Relaxed structures from a DFT study of a free-standing (101) film of 12 cation layers cut from polar orthorhombic (Pca21) Hf0.5Zr0.5O2; polar axis c, Hf and Zr in alternate planes, with 1 × (F⁻ added on the positive face and O replaced by F on the negative face) per 37 Å² cell

They can include metastable forms, forms that only their symmetry keeps from distorting, and reference structures, such as a clean host or a free molecule. Many lattices were held, and may come from another functional. Learned potentials proposed many of the starting structures, and made any amorphous part.

A film (2 F, 12 Hf, 47 O and 12 Zr atoms), relaxed in r2SCAN+rVV10:
73
Lattice="5.0387 0 0 0 7.3042 0 0 0 36.7" pbc="T T F"
O 1.831 5.997 6.995
F 4.513 1.038 7.4
O 2.078 2.309 7.754
Zr 1.245 4.333 7.92
Hf 1.293 0.388 8
O 4.36 3.972 8.163
O 0.514 6.141 9.127
Zr 3.646 2.319 9.334
O 2.783 0.196 9.465
O 0.416 1.455 9.743
O 2.246 4.066 9.655
Hf 3.792 5.607 9.918
O 4.605 3.979 10.768
Zr 1.36 0.334 11.277
O 2.773 2.048 11.307
O 2.319 5.648 11.523
O 4.597 6.7 11.542
Hf 1.373 3.697 11.63
O 0.446 1.999 12.418
O 2.298 0.19 13.217
Zr 3.699 5.725 13.195
O 2.743 3.69 13.316
O 0.431 4.71 13.295
Hf 3.702 1.804 13.363
O 4.64 0.112 14.206
Zr 1.346 3.811 14.984
O 2.319 1.814 15.139
O 4.645 2.77 15.064
O 2.726 5.582 15.058
Hf 1.358 7.235 15.2
O 0.374 5.511 15.971
Zr 3.703 1.924 16.777
O 0.403 0.872 16.889
O 2.327 3.693 16.872
Hf 3.695 5.334 17.025
O 2.735 7.222 16.961
O 4.691 3.61 17.765
Zr 1.355 0.036 18.602
O 2.735 1.804 18.683
O 4.661 6.272 18.704
Hf 1.363 3.44 18.837
O 2.323 5.326 18.786
O 0.369 1.715 19.577
Zr 3.708 5.446 20.419
O 0.389 4.366 20.514
O 2.33 7.22 20.5
Hf 3.696 1.545 20.644
O 2.739 3.434 20.614
O 4.702 7.126 21.391
Zr 1.355 3.548 22.243
O 4.683 2.438 22.326
O 2.729 5.356 22.32
O 2.322 1.533 22.426
Hf 1.354 6.968 22.479
O 0.353 5.226 23.18
Zr 3.698 1.677 24.044
O 2.352 3.472 24.091
O 0.396 0.53 24.195
Hf 3.707 5.064 24.254
O 2.786 6.973 24.29
O 4.7 3.301 24.947
O 2.648 1.684 25.946
Zr 1.417 7.121 25.912
O 2.252 5.079 26.018
O 4.764 5.823 26.041
Hf 1.23 3.201 26.215
O 0.335 1.29 26.864
Zr 3.55 5.15 27.558
O 4.919 3.654 27.718
O 2.815 7.082 27.734
Hf 3.711 1.777 27.871
O 2.462 3.405 27.953
F 4.095 1.387 29.705

A film (2 F, 12 Hf, 47 O and 12 Zr atoms), relaxed in r2SCAN+rVV10:
73
Lattice="5.0387 0 0 0 7.3042 0 0 0 37.4" pbc="T T F"
F 0.498 0.412 7.02
O 2.629 5.776 8.405
O 2.305 2.15 8.524
Zr 1.402 4.082 8.589
Hf 1.476 0.204 8.678
O 4.582 3.536 8.772
O 0.364 5.953 9.406
O 0.403 1.205 10.239
Zr 3.709 2.266 10.17
O 2.806 0.211 10.343
O 2.23 3.961 10.369
Hf 3.705 5.594 10.381
O 4.604 3.969 11.349
Zr 1.356 0.325 11.995
O 2.726 2.082 12.084
O 4.649 6.605 12.109
O 2.298 5.644 12.168
Hf 1.334 3.735 12.324
O 0.368 1.996 13.003
Zr 3.696 5.745 13.799
O 2.31 0.196 13.904
O 2.725 3.724 14.015
O 0.401 4.7 13.979
Hf 3.681 1.83 14.059
O 4.674 0.115 14.817
O 4.662 2.772 15.741
Zr 1.352 3.846 15.675
O 2.741 5.611 15.725
O 2.32 1.83 15.825
Hf 1.361 7.246 15.876
O 0.384 5.535 16.654
Zr 3.709 1.948 17.46
O 0.397 0.879 17.562
O 2.335 3.718 17.553
O 2.737 7.246 17.644
Hf 3.695 5.363 17.696
O 4.699 3.633 18.435
Zr 1.355 0.057 19.279
O 2.733 1.829 19.363
O 4.664 6.292 19.384
Hf 1.364 3.465 19.517
O 2.325 5.35 19.464
O 0.366 1.738 20.251
Zr 3.708 5.47 21.098
O 0.389 4.388 21.193
O 2.33 7.243 21.179
Hf 3.696 1.568 21.323
O 2.74 3.457 21.294
O 4.702 7.149 22.07
Zr 1.355 3.571 22.923
O 4.684 2.459 23.005
O 2.729 5.38 23
O 2.322 1.555 23.106
Hf 1.354 6.991 23.158
O 0.353 5.248 23.859
Zr 3.698 1.699 24.724
O 2.353 3.495 24.77
O 0.396 0.551 24.873
Hf 3.707 5.086 24.934
O 2.785 6.996 24.969
O 4.7 3.324 25.626
O 2.647 1.708 26.625
Zr 1.416 7.145 26.591
O 2.251 5.102 26.697
O 4.764 5.846 26.72
Hf 1.229 3.224 26.896
O 0.333 1.314 27.541
Zr 3.549 5.174 28.237
O 4.917 3.677 28.397
O 2.813 7.105 28.414
Hf 3.71 1.801 28.55
O 2.461 3.428 28.635
F 4.109 1.405 30.38
